Relaxed structures from a DFT study of interstitial O at the coincidence interface of C54 TiSi2(001) with bcc Ta(110)

They can include metastable forms and reference structures, such as a clean host or a free molecule. Learned potentials proposed many of the starting structures, and made any amorphous part.

A periodic cell (OSi72Ta60Ti36), relaxed in r2SCAN with the first 33 atoms held:
169
Lattice="7.1153 4.1324 0 -7.2 12.3972 0 -0.6965 -0.1469 22.2986" pbc="T T T"
Ta 2.035 4.507 18.835
Ta 0.564 1.54 19.219
Ta -2.115 6.433 19.221
Ta 0.659 7.025 19.24
Ta 3.507 7.469 19.218
Ta -0.79 9.544 19.167
Ta -2.353 11.867 19.162
Ta -3.794 14.383 19.241
Ta -1.022 14.981 19.207
Ta -0.773 4.052 19.287
Ta 4.842 4.965 19.277
Ta -3.633 8.828 19.296
Ta 0.491 12.584 19.294
Ta 2.095 10.055 19.424
Ta -5.242 11.346 19.424
Si 4.44 3.232 21.324
Si -0.367 5.791 21.334
Si -2.848 10.268 21.32
Si -0.292 11.151 21.319
Si 2.057 1.671 21.457
Si -0.278 2.968 21.527
Ti 2.036 4.512 21.451
Si 4.355 6.055 21.519
Si -3.042 7.256 21.472
Si 2.013 7.353 21.452
Si -0.079 14.169 21.454
Ti -0.282 0.277 21.595
Ti -2.762 4.611 21.595
Ti -0.439 8.493 21.567
Ti -2.695 12.928 21.564
Ti -5.122 8.642 21.68
Si 1.973 9.988 21.915
Si -5.097 11.433 21.916
Si 3.974 3.996 1.297
Si 1.481 5.322 1.286
Ti -0.865 6.707 1.327
Si -0.806 12.273 1.348
Ti -0.878 15.016 1.306
Ti 1.57 2.573 1.387
Si -0.781 3.962 1.379
Si 6.233 5.365 1.364
Ti 3.883 6.747 1.389
Si 1.53 8.115 1.369
Si -0.932 9.448 1.36
Si -3.274 13.607 1.374
Si -3.211 8.121 1.483
Si 3.901 9.457 1.517
Ti -3.163 10.84 1.526
Ti 1.421 10.877 1.513
Si -5.64 12.268 1.512
Si 1.46 13.597 1.463
Ti -0.858 2.594 3.541
Ti 3.905 2.613 3.506
Si 1.567 4.003 3.486
Si 6.311 3.991 3.492
Si -0.904 5.328 3.518
Si 3.843 5.318 3.485
Ti 1.51 6.706 3.477
Si -0.843 8.128 3.506
Ti -0.867 10.873 3.52
Si -0.916 13.621 3.473
Si 1.496 1.237 3.57
Ti -3.222 6.72 3.605
Si 3.922 8.106 3.586
Si 1.482 9.428 3.557
Si -3.259 9.456 3.63
Ti -5.619 10.859 3.585
Si -3.229 12.277 3.568
Si 1.553 12.262 3.583
Ti 0.326 4.62 5.623
Ti 5.069 4.678 5.622
Si 2.716 6.053 5.626
Si 0.305 7.425 5.59
Si 0.355 10.211 5.644
Si -6.889 11.588 5.633
Ti 0.297 12.944 5.632
Si -2.071 14.27 5.606
Si 0.361 1.93 5.702
Si 2.66 3.271 5.651
Si -4.454 7.418 5.683
Si 5.015 7.397 5.716
Ti 2.689 8.789 5.713
Si -4.4 10.205 5.697
Si -2.101 11.53 5.698
Ti -4.473 12.937 5.661
Si -1.984 6.016 5.774
Ti -2.03 8.767 5.757
Si 5.102 3.226 7.644
Si 0.259 6.077 7.583
Si 0.25 14.35 7.682
Si 2.72 1.926 7.814
Ti 2.528 4.687 7.797
Si 5.043 6.025 7.806
Si 2.57 7.326 7.834
Ti -4.236 8.798 7.792
Ti 0.381 8.854 7.756
Si 2.754 10.255 7.8
Si -4.503 11.579 7.781
Si 0.349 11.561 7.767
Ti -2.09 12.96 7.847
Ti 0.32 0.523 7.852
Si 0.186 3.26 7.881
Si -1.918 10.247 7.861
Ti -2.146 4.63 8.001
Si -1.976 7.294 8.031
Si 3.982 3.874 9.574
Si -5.587 9.668 9.577
Ti 0.691 6.911 9.837
Si 2.675 8.806 9.828
Ti 1.395 2.303 9.929
Ti -3.238 11.114 9.857
Ti 1.594 11.124 9.935
Ti -0.935 14.953 9.864
Ti 3.81 6.551 9.979
Si -0.563 12.428 10.033
Si 6.056 5.194 10.086
Si -5.703 12.058 10.133
Si -3.317 13.815 10.121
Si -0.883 3.896 10.216
Si -0.307 9.263 10.21
Si -1.916 6.273 10.315
Si -3.46 8.646 10.393
Si 1.897 4.727 10.48
O -1.75 11.554 11.212
Ta 4.155 3.551 12.089
Ta -5.831 9.793 12.09
Ta -2.894 4.804 12.184
Ta -1.398 7.941 12.233
Ta 1.425 8.515 12.2
Ta -1.471 2.399 12.288
Ta -0.089 5.486 12.267
Ta -0.009 10.935 12.303
Ta -7.283 12.317 12.298
Ta -4.512 12.912 12.273
Ta -1.649 13.427 12.324
Ta -4.253 7.284 12.39
Ta 1.326 3.057 12.481
Ta 2.749 6.061 12.486
Ta -2.947 10.335 12.476
Ta 0.611 1.401 14.643
Ta -0.787 3.956 14.616
Ta 2.07 4.492 14.639
Ta 4.899 5.032 14.58
Ta -2.196 6.414 14.602
Ta 0.637 7.017 14.598
Ta 3.524 7.59 14.631
Ta -0.816 9.462 14.616
Ta 2.015 10.009 14.637
Ta -5.149 11.317 14.595
Ta 0.582 12.487 14.612
Ta -3.723 14.394 14.574
Ta -0.89 14.946 14.607
Ta -3.701 8.864 14.691
Ta -2.292 11.936 14.69
Ta -1.505 2.428 16.925
Ta 1.305 2.915 16.868
Ta 4.186 3.507 16.874
Ta -2.916 4.934 16.913
Ta -0.102 5.494 16.891
Ta 2.807 6.08 16.86
Ta -1.504 7.945 16.898
Ta 1.343 8.559 16.93
Ta -3.021 10.396 16.931
Ta -0.119 10.999 16.918
Ta -7.306 12.323 16.9
Ta -4.471 12.834 16.93
Ta -1.611 13.453 16.893
Ta -4.394 7.39 16.969
Ta -5.849 9.868 16.956

A slab (OSi72Ta60Ti36), relaxed in r2SCAN with the first 33 atoms held:
169
Lattice="7.1153 4.1324 0 -7.2 12.3972 0 0 0 33.49" pbc="T T F"
Ta 2.035 4.507 12.971
Ta -0.79 9.544 13.303
Ta -2.353 11.867 13.297
Ta -1.022 14.981 13.343
Ta 0.564 1.54 13.354
Ta 3.406 1.986 13.377
Ta -0.773 4.052 13.422
Ta 4.842 4.965 13.412
Ta -2.115 6.433 13.356
Ta 0.659 7.025 13.376
Ta 3.507 7.469 13.354
Ta -3.633 8.828 13.431
Ta 0.491 12.584 13.43
Ta 2.095 10.055 13.56
Ta -5.242 11.346 13.56
Si 4.44 3.232 15.46
Si -0.367 5.791 15.47
Si -2.848 10.268 15.456
Si -0.292 11.151 15.455
Si 2.057 1.671 15.593
Ti 2.036 4.512 15.587
Si -3.042 7.256 15.608
Si 2.013 7.353 15.588
Si -0.079 14.169 15.589
Si -0.278 2.968 15.663
Ti 6.833 4.409 15.73
Si 4.355 6.055 15.655
Ti -0.439 8.493 15.702
Ti 4.353 8.743 15.731
Ti -2.695 12.928 15.699
Ti 1.993 12.774 15.815
Si 1.973 9.988 16.05
Si -5.097 11.433 16.051
O 1.324 6.686 5.423
Ta 0.004 5.532 6.443
Ta 2.987 5.949 6.413
Ta -1.385 2.493 6.473
Ta 1.386 2.958 6.512
Ta 4.247 3.43 6.478
Ta 1.313 8.428 6.48
Ta 4.169 9.105 6.529
Ta -3.023 10.442 6.549
Ta -0.18 10.968 6.529
Ta 2.635 11.518 6.542
Ta -4.44 12.861 6.538
Ta -1.558 13.418 6.538
Ta 1.267 13.998 6.548
Ta -0.156 16.45 6.507
Ta -1.71 7.997 6.565
Ta 2.063 4.52 8.647
Ta 0.616 1.46 8.722
Ta -0.796 3.967 8.695
Ta 4.904 5.062 8.663
Ta -2.251 6.438 8.744
Ta 0.609 7.001 8.735
Ta 3.476 7.546 8.685
Ta -0.844 9.466 8.745
Ta -3.73 14.395 8.726
Ta -0.894 14.964 8.748
Ta -3.714 8.902 8.781
Ta 2.012 10.027 8.767
Ta -5.165 11.371 8.782
Ta -2.308 11.928 8.773
Ta 0.549 12.489 8.781
Ta 1.282 2.938 10.991
Ta 4.164 3.534 11.009
Ta 6.994 4.086 11.045
Ta -0.094 5.49 11.013
Ta 2.795 6.094 10.977
Ta 5.593 6.583 11.04
Ta -1.543 7.941 11.049
Ta 4.181 9.061 11.044
Ta -1.605 13.464 11.04
Ta 1.331 8.55 11.07
Ta -3.019 10.413 11.075
Ta -0.13 10.982 11.064
Ta 2.694 11.517 11.121
Ta -4.472 12.856 11.074
Ta 1.27 14.011 11.111
Si 3.285 3.851 17.742
Si 0.791 5.179 17.743
Ti 0.881 2.434 17.833
Si -1.466 3.817 17.815
Si 5.543 5.213 17.807
Ti -1.559 6.552 17.764
Ti 3.196 6.596 17.831
Si 0.837 7.955 17.815
Si -1.628 9.284 17.81
Si -1.504 12.128 17.797
Si -3.969 13.463 17.815
Ti -1.57 14.868 17.751
Si -3.9 7.971 17.906
Si -6.333 12.124 17.946
Si 0.768 13.45 17.896
Si 3.203 9.301 17.951
Ti -3.856 10.693 17.955
Ti 0.724 10.724 17.951
Si 5.645 3.849 19.942
Si 3.172 5.168 19.948
Si -1.502 7.951 19.949
Si -1.617 13.471 19.932
Si 0.833 1.084 20.007
Ti 3.228 2.47 19.956
Si 0.889 3.865 19.956
Si -1.583 5.171 19.96
Ti 0.84 6.558 19.962
Ti 5.587 6.581 19.977
Si 3.246 7.952 20.02
Si -3.962 9.303 20.042
Si 0.79 9.275 20.001
Ti -1.561 10.71 19.968
Ti 3.195 10.705 20.023
Si -3.913 12.139 20.004
Si 0.839 12.113 20.023
Ti 0.81 14.842 20.016
Si -0.3 1.787 22.099
Si 2.005 3.153 22.115
Ti -0.341 4.526 22.122
Ti 4.419 4.516 22.09
Si -2.67 5.899 22.14
Si 2.075 5.908 22.129
Si -0.387 7.233 22.126
Si 4.369 7.247 22.142
Ti -2.722 8.623 22.13
Ti 2.007 8.632 22.133
Si -5.082 10.038 22.13
Si -0.346 10.018 22.102
Si -2.792 11.385 22.107
Si 1.958 11.402 22.102
Ti -5.151 12.782 22.119
Ti -0.397 12.786 22.095
Si -2.741 14.175 22.084
Si -0.446 15.509 22.087
Si -0.323 3.122 24.247
Si 4.372 3.111 24.221
Ti 6.818 4.483 24.204
Si -2.929 7.253 24.248
Si 2.055 10.09 24.223
Si -0.39 11.396 24.216
Ti -2.755 12.787 24.245
Ti 1.995 12.781 24.245
Si -0.328 14.168 24.23
Si 2.083 1.778 24.251
Ti 2.025 4.542 24.343
Si -0.264 5.913 24.262
Si 4.47 5.871 24.254
Si 1.999 7.249 24.294
Ti 4.363 8.621 24.345
Ti -0.291 8.675 24.261
Si -2.697 10.008 24.279
Si -5.158 11.384 24.275
Si -1.833 6.253 26.088
Si -1.456 3.494 26.349
Si 2.458 8.847 26.268
Si -1.453 12.042 26.311
Ti -1.603 14.762 26.339
Ti 0.822 2.342 26.405
Si 3.309 3.682 26.448
Si 5.622 5.03 26.374
Ti 3.286 6.414 26.408
Ti 0.501 7.136 26.402
Si -1.585 9.446 26.423
Ti -3.9 10.703 26.391
Ti 0.792 10.737 26.375
Si -6.343 12.018 26.384
Si -4.054 13.465 26.356
Si 0.786 13.49 26.41
Si -4.219 8.124 26.623
Si 1.319 4.761 27.003

A slab (OSi72Ta60Ti36), relaxed in r2SCAN with the first 33 atoms held:
169
Lattice="7.1153 4.1324 0 -7.2 12.3972 0 0 0 33.49" pbc="T T F"
Ta 2.035 4.507 12.971
Ta -0.79 9.544 13.303
Ta -2.353 11.867 13.297
Ta -1.022 14.981 13.343
Ta 0.564 1.54 13.354
Ta 3.406 1.986 13.377
Ta -0.773 4.052 13.422
Ta 4.842 4.965 13.412
Ta -2.115 6.433 13.356
Ta 0.659 7.025 13.376
Ta 3.507 7.469 13.354
Ta -3.633 8.828 13.431
Ta 0.491 12.584 13.43
Ta 2.095 10.055 13.56
Ta -5.242 11.346 13.56
Si 4.44 3.232 15.46
Si -0.367 5.791 15.47
Si -2.848 10.268 15.456
Si -0.292 11.151 15.455
Si 2.057 1.671 15.593
Ti 2.036 4.512 15.587
Si -3.042 7.256 15.608
Si 2.013 7.353 15.588
Si -0.079 14.169 15.589
Si -0.278 2.968 15.663
Ti 6.833 4.409 15.73
Si 4.355 6.055 15.655
Ti -0.439 8.493 15.702
Ti 4.353 8.743 15.731
Ti -2.695 12.928 15.699
Ti 1.993 12.774 15.815
Si 1.973 9.988 16.05
Si -5.097 11.433 16.051
Ta 1.314 2.972 6.507
Ta 4.163 3.527 6.511
Ta -0.099 5.486 6.513
Ta 2.75 6.041 6.508
Ta 5.589 6.573 6.518
Ta -1.557 7.955 6.532
Ta 1.311 8.522 6.531
Ta 4.16 9.088 6.517
Ta -2.995 10.424 6.543
Ta -0.142 10.983 6.543
Ta 2.704 11.539 6.54
Ta -4.448 12.887 6.529
Ta -1.58 13.453 6.53
Ta 1.274 14.001 6.538
Ta -0.18 16.454 6.515
Ta 0.605 1.456 8.719
Ta -0.818 3.963 8.709
Ta 2.032 4.507 8.686
Ta 4.882 5.051 8.707
Ta -2.239 6.445 8.747
Ta 0.606 7.007 8.72
Ta 3.459 7.557 8.721
Ta -0.834 9.474 8.749
Ta -2.303 11.934 8.747
Ta -3.742 14.402 8.717
Ta -0.898 14.964 8.742
Ta -3.698 8.911 8.771
Ta 2.022 10.036 8.766
Ta -5.159 11.373 8.764
Ta 0.56 12.497 8.77
Ta 1.278 2.922 10.995
Ta 4.162 3.523 11.012
Ta 6.998 4.079 11.043
Ta -0.098 5.489 11.016
Ta 2.787 6.09 10.993
Ta 5.591 6.574 11.049
Ta -1.533 7.944 11.042
Ta 4.183 9.068 11.049
Ta -1.605 13.463 11.036
Ta 1.333 8.558 11.07
Ta -3.013 10.414 11.061
Ta -0.126 10.993 11.063
Ta 2.705 11.528 11.111
Ta -4.469 12.851 11.069
Ta 1.272 14.013 11.108
Si 3.287 3.857 17.74
Si 0.788 5.179 17.742
Ti 0.883 2.436 17.832
Si -1.464 3.817 17.821
Si 5.543 5.218 17.812
Ti -1.559 6.551 17.764
Ti 3.196 6.598 17.834
Si 0.84 7.954 17.816
Si -1.627 9.28 17.806
Si -1.501 12.127 17.79
Si -3.964 13.467 17.809
Ti -1.566 14.872 17.751
Si -3.9 7.966 17.906
Ti -3.853 10.691 17.948
Si -6.331 12.127 17.946
Si 0.77 13.447 17.898
Si 3.2 9.3 17.955
Ti 0.726 10.722 17.953
Ti 3.226 2.472 19.947
Si 5.644 3.851 19.943
Si -1.498 7.951 19.95
Si -1.608 13.471 19.924
Si 0.829 1.089 20.006
Si 0.891 3.866 19.954
Si -1.589 5.173 19.971
Si 3.171 5.172 19.954
Ti 0.84 6.556 19.962
Ti 5.585 6.582 19.99
Si 3.246 7.954 20.034
Si -3.954 9.303 20.032
Si 0.795 9.273 20.007
Ti -1.551 10.709 19.956
Ti 3.199 10.704 20.031
Si -3.918 12.141 19.983
Si 0.849 12.112 20.026
Ti 0.81 14.845 20.014
Si -0.298 1.779 22.117
Si 2.004 3.142 22.116
Ti -0.34 4.522 22.119
Ti 4.417 4.525 22.095
Si 2.063 5.899 22.133
Si -0.39 7.227 22.119
Ti -2.733 8.609 22.123
Si -5.087 10.024 22.111
Si -0.343 10.027 22.107
Si -2.779 11.395 22.066
Si 1.966 11.387 22.113
Ti -5.136 12.783 22.103
Ti -0.392 12.788 22.094
Si -2.737 14.191 22.054
Si -0.439 15.524 22.098
Si -2.674 5.889 22.171
Si 4.364 7.256 22.169
Ti 2.004 8.63 22.158
Si -0.31 3.122 24.241
Si 4.39 3.099 24.209
Ti 6.828 4.482 24.242
Si -2.726 10.062 24.198
Si 2.047 10.097 24.243
Si -5.124 11.376 24.232
Si -0.404 11.411 24.227
Ti -2.734 12.804 24.179
Ti 2.005 12.769 24.232
Si -0.31 14.175 24.224
Si 2.116 1.75 24.256
Ti 2.002 4.52 24.342
Si -0.399 5.907 24.251
Si 4.437 5.856 24.264
Si 1.951 7.224 24.312
Si -2.741 7.297 24.314
Ti -0.298 8.686 24.265
Ti 4.333 8.619 24.435
Si -1.444 3.367 26.341
Si 2.312 8.765 26.298
Si -1.639 9.505 26.283
Si -6.21 11.967 26.348
Si -1.55 12.109 26.325
Ti -1.55 14.79 26.345
Ti 0.831 2.269 26.375
Si 3.326 3.619 26.418
Si 5.516 5.019 26.382
Si -2.594 6.13 26.444
Ti 3.207 6.342 26.411
Ti 0.297 6.935 26.428
Ti -3.892 10.701 26.38
Ti 0.763 10.787 26.373
Si -3.91 13.403 26.371
Si 0.823 13.488 26.381
Si -4.044 8.132 26.514
Si 1.362 4.646 27.038
O -1.287 6.463 27.37

A slab (OSi72Ta60Ti36), relaxed in r2SCAN with the first 33 atoms held:
169
Lattice="7.1153 4.1324 0 -7.2 12.3972 0 0 0 33.49" pbc="T T F"
Ta 2.035 4.507 12.971
Ta -0.79 9.544 13.303
Ta -2.353 11.867 13.297
Ta -1.022 14.981 13.343
Ta 0.564 1.54 13.354
Ta 3.406 1.986 13.377
Ta -0.773 4.052 13.422
Ta 4.842 4.965 13.412
Ta -2.115 6.433 13.356
Ta 0.659 7.025 13.376
Ta 3.507 7.469 13.354
Ta -3.633 8.828 13.431
Ta 0.491 12.584 13.43
Ta 2.095 10.055 13.56
Ta -5.242 11.346 13.56
Si 4.44 3.232 15.46
Si -0.367 5.791 15.47
Si -2.848 10.268 15.456
Si -0.292 11.151 15.455
Si 2.057 1.671 15.593
Ti 2.036 4.512 15.587
Si -3.042 7.256 15.608
Si 2.013 7.353 15.588
Si -0.079 14.169 15.589
Si -0.278 2.968 15.663
Ti 6.833 4.409 15.73
Si 4.355 6.055 15.655
Ti -0.439 8.493 15.702
Ti 4.353 8.743 15.731
Ti -2.695 12.928 15.699
Ti 1.993 12.774 15.815
Si 1.973 9.988 16.05
Si -5.097 11.433 16.051
Ta 1.314 2.972 6.507
Ta 4.163 3.527 6.511
Ta -0.099 5.486 6.513
Ta 2.75 6.041 6.508
Ta 5.59 6.573 6.518
Ta -1.557 7.955 6.532
Ta 1.311 8.522 6.531
Ta 4.16 9.089 6.517
Ta -2.995 10.424 6.543
Ta -0.142 10.983 6.543
Ta 2.704 11.539 6.54
Ta -4.448 12.887 6.529
Ta -1.579 13.453 6.53
Ta 1.275 14.001 6.538
Ta -0.18 16.454 6.515
Ta 0.605 1.456 8.72
Ta -0.818 3.963 8.709
Ta 2.032 4.506 8.686
Ta 4.882 5.051 8.707
Ta -2.239 6.445 8.746
Ta 0.606 7.007 8.72
Ta 3.459 7.557 8.721
Ta -0.834 9.474 8.749
Ta -2.303 11.934 8.747
Ta -3.742 14.402 8.717
Ta -0.898 14.964 8.743
Ta -3.698 8.911 8.771
Ta 2.022 10.036 8.766
Ta -5.159 11.373 8.764
Ta 0.561 12.497 8.77
Ta 1.278 2.922 10.995
Ta 4.162 3.523 11.012
Ta 6.998 4.079 11.043
Ta -0.098 5.489 11.016
Ta 2.787 6.09 10.993
Ta 5.591 6.574 11.048
Ta -1.533 7.944 11.043
Ta 4.183 9.068 11.049
Ta -1.605 13.463 11.036
Ta 1.332 8.558 11.07
Ta -3.012 10.414 11.061
Ta -0.126 10.994 11.062
Ta 2.705 11.528 11.11
Ta -4.469 12.851 11.068
Ta 1.272 14.013 11.108
Si 3.285 3.85 17.742
Si 0.792 5.176 17.737
Ti 0.879 2.43 17.835
Si -1.466 3.81 17.812
Si 5.542 5.21 17.81
Ti -1.557 6.552 17.754
Ti 3.196 6.595 17.826
Si 0.839 7.956 17.807
Si -1.63 9.291 17.797
Si -1.501 12.131 17.795
Si -3.97 13.464 17.814
Ti -1.571 14.867 17.756
Si -3.898 7.973 17.907
Si 0.763 13.447 17.905
Si 3.205 9.305 17.95
Ti -3.857 10.694 17.956
Ti 0.727 10.729 17.951
Si -6.33 12.118 17.953
Si 5.646 3.847 19.95
Si -1.57 5.17 19.945
Si 3.176 5.168 19.943
Ti 0.843 6.558 19.946
Si -1.511 7.951 19.925
Si -1.618 13.469 19.941
Si 0.832 1.083 20.016
Ti 3.232 2.468 19.956
Si 0.893 3.863 19.954
Ti 5.594 6.579 19.982
Si 3.25 7.946 20.01
Si -3.973 9.306 20.042
Si 0.788 9.276 19.988
Ti -1.568 10.71 19.96
Ti 3.187 10.707 20.03
Si -3.917 12.14 20.006
Si 0.842 12.109 20.039
Ti 0.807 14.838 20.037
Si -0.299 1.774 22.125
Si 2.006 3.14 22.105
Ti -0.333 4.525 22.118
Ti 4.407 4.52 22.093
Si -2.656 5.87 22.103
Si 2.078 5.932 22.114
Si -0.384 7.231 22.079
Si 4.379 7.266 22.136
Ti -2.712 8.633 22.105
Ti 2.015 8.646 22.112
Si -0.338 10.029 22.071
Si -2.798 11.387 22.104
Si 1.962 11.389 22.148
Ti -5.147 12.776 22.125
Ti -0.403 12.79 22.111
Si -2.744 14.179 22.095
Si -0.449 15.529 22.109
Si -5.083 10.014 22.157
Si 2.075 1.784 24.248
Si -0.318 3.131 24.248
Si 4.359 3.136 24.236
Si 4.44 5.906 24.234
Si -0.147 5.969 24.22
Si -2.913 7.223 24.158
Ti -0.377 8.639 24.186
Si -0.415 11.37 24.213
Si -0.375 14.177 24.232
Ti 2.039 4.536 24.29
Ti 6.818 4.482 24.276
Si 2.034 7.308 24.279
Si -2.697 10.006 24.259
Si 2.022 9.985 24.261
Si -5.136 11.376 24.264
Ti -2.767 12.781 24.265
Ti 1.995 12.765 24.325
Ti 4.414 8.665 24.362
Si -1.651 6.422 26.014
Si 5.484 5.138 26.341
Si -1.478 12.012 26.343
Ti -1.618 14.837 26.341
Ti 0.842 2.397 26.396
Si -1.403 3.544 26.368
Ti 3.269 6.542 26.392
Ti 0.631 7.466 26.415
Si -3.675 7.959 26.417
Si 2.725 9.079 26.436
Si -1.455 9.447 26.429
Ti -3.886 10.622 26.36
Ti 0.824 10.765 26.351
Si -6.13 12.004 26.395
Si -4.037 13.52 26.363
Si 0.621 13.539 26.38
Si 3.273 3.797 26.459
Si 1.222 4.907 26.859
O 2.711 10.731 27.243

A slab (OSi72Ta60Ti36), relaxed in r2SCAN with the first 33 atoms held:
169
Lattice="7.1153 4.1324 0 -7.2 12.3972 0 0 0 33.49" pbc="T T F"
Ta 2.035 4.507 12.971
Ta -0.79 9.544 13.303
Ta -2.353 11.867 13.297
Ta -1.022 14.981 13.343
Ta 0.564 1.54 13.354
Ta 3.406 1.986 13.377
Ta -0.773 4.052 13.422
Ta 4.842 4.965 13.412
Ta -2.115 6.433 13.356
Ta 0.659 7.025 13.376
Ta 3.507 7.469 13.354
Ta -3.633 8.828 13.431
Ta 0.491 12.584 13.43
Ta 2.095 10.055 13.56
Ta -5.242 11.346 13.56
Si 4.44 3.232 15.46
Si -0.367 5.791 15.47
Si -2.848 10.268 15.456
Si -0.292 11.151 15.455
Si 2.057 1.671 15.593
Ti 2.036 4.512 15.587
Si -3.042 7.256 15.608
Si 2.013 7.353 15.588
Si -0.079 14.169 15.589
Si -0.278 2.968 15.663
Ti 6.833 4.409 15.73
Si 4.355 6.055 15.655
Ti -0.439 8.493 15.702
Ti 4.353 8.743 15.731
Ti -2.695 12.928 15.699
Ti 1.993 12.774 15.815
Si 1.973 9.988 16.05
Si -5.097 11.433 16.051
Ta 1.314 2.972 6.508
Ta 4.163 3.527 6.511
Ta -0.099 5.486 6.513
Ta 2.75 6.041 6.508
Ta 5.59 6.573 6.518
Ta -1.557 7.955 6.532
Ta 1.312 8.522 6.531
Ta 4.16 9.089 6.517
Ta -2.995 10.424 6.543
Ta -0.142 10.983 6.543
Ta 2.704 11.539 6.54
Ta -4.448 12.887 6.529
Ta -1.579 13.453 6.53
Ta 1.275 14.002 6.538
Ta -0.18 16.454 6.515
Ta 0.605 1.456 8.72
Ta -0.817 3.963 8.709
Ta 2.033 4.506 8.686
Ta 4.882 5.051 8.707
Ta -2.239 6.445 8.746
Ta 0.606 7.007 8.72
Ta 3.459 7.557 8.721
Ta -0.834 9.474 8.749
Ta -2.303 11.934 8.747
Ta -3.742 14.402 8.717
Ta -0.898 14.964 8.742
Ta -3.698 8.911 8.771
Ta 2.022 10.036 8.767
Ta -5.159 11.373 8.764
Ta 0.561 12.497 8.77
Ta 1.278 2.922 10.995
Ta 4.162 3.523 11.012
Ta 6.998 4.079 11.043
Ta -0.098 5.489 11.017
Ta 2.787 6.09 10.993
Ta 5.591 6.574 11.049
Ta -1.533 7.944 11.043
Ta 4.183 9.068 11.049
Ta -1.605 13.463 11.036
Ta 1.332 8.558 11.07
Ta -3.012 10.414 11.061
Ta -0.126 10.994 11.062
Ta 2.705 11.528 11.111
Ta -4.469 12.851 11.068
Ta 1.272 14.013 11.108
Si 3.286 3.851 17.744
Si 0.789 5.174 17.744
Ti 0.88 2.433 17.836
Si -1.466 3.813 17.816
Si 5.542 5.212 17.811
Ti -1.559 6.55 17.762
Ti 3.195 6.593 17.83
Si 0.838 7.952 17.813
Si -1.628 9.286 17.805
Si -1.503 12.132 17.798
Si -3.967 13.467 17.817
Ti -1.568 14.87 17.752
Si -3.9 7.971 17.903
Si 3.203 9.299 17.949
Ti 0.724 10.724 17.949
Si -6.33 12.127 17.948
Si 0.769 13.452 17.896
Ti -3.854 10.697 17.955
Si 5.648 3.849 19.947
Si -1.501 7.949 19.942
Si -1.618 13.475 19.934
Si 0.834 1.083 20.018
Ti 3.229 2.472 19.963
Si 0.894 3.862 19.964
Si -1.581 5.167 19.958
Si 3.173 5.166 19.95
Ti 0.84 6.555 19.96
Ti 5.591 6.578 19.983
Si 3.244 7.949 20.017
Si -3.962 9.304 20.036
Si 0.789 9.275 19.996
Ti -1.563 10.71 19.964
Ti 3.192 10.705 20.017
Si -3.916 12.142 20.008
Si 0.835 12.116 20.019
Ti 0.808 14.844 20.017
Si -0.294 1.785 22.118
Si 2.003 3.14 22.133
Ti -0.345 4.521 22.127
Ti 4.416 4.515 22.097
Si -2.673 5.894 22.126
Si 2.065 5.895 22.132
Si -0.391 7.227 22.115
Si 4.364 7.248 22.135
Ti -2.721 8.621 22.117
Ti 2.002 8.626 22.129
Si -5.078 10.038 22.12
Si -0.345 10.022 22.093
Si -2.786 11.384 22.104
Si 1.959 11.406 22.094
Ti -5.139 12.791 22.137
Ti -0.394 12.792 22.098
Si -2.735 14.19 22.084
Si -0.437 15.522 22.102
Si 4.391 3.128 24.232
Ti 6.842 4.489 24.249
Si 4.44 5.884 24.247
Si -2.932 7.25 24.224
Ti -0.284 8.673 24.237
Si 2.046 10.093 24.217
Si -0.391 11.401 24.222
Ti -2.726 12.789 24.22
Ti 2.007 12.779 24.235
Si -0.304 14.172 24.224
Si 2.099 1.774 24.305
Si -0.354 3.129 24.257
Si -0.285 5.913 24.263
Si 1.987 7.238 24.287
Ti 4.341 8.631 24.331
Si -2.67 10.002 24.265
Si -5.125 11.377 24.278
Ti 2.005 4.521 24.36
Si -1.876 6.275 26.098
Si 2.43 8.856 26.25
Si 5.515 5.095 26.34
Si -1.474 12.038 26.308
Ti -1.547 14.808 26.319
Ti 0.738 2.316 26.395
Si -1.492 3.535 26.357
Ti 3.247 6.44 26.412
Ti 0.474 7.132 26.39
Si -1.564 9.368 26.39
Ti -3.858 10.639 26.395
Ti 0.78 10.76 26.389
Si -6.234 11.951 26.425
Si -4.062 13.248 26.363
Si 0.827 13.505 26.404
Si 3.369 3.833 26.467
Si -4.133 8.036 26.552
Si 1.286 4.745 27.005
O 3.707 2.278 27.238
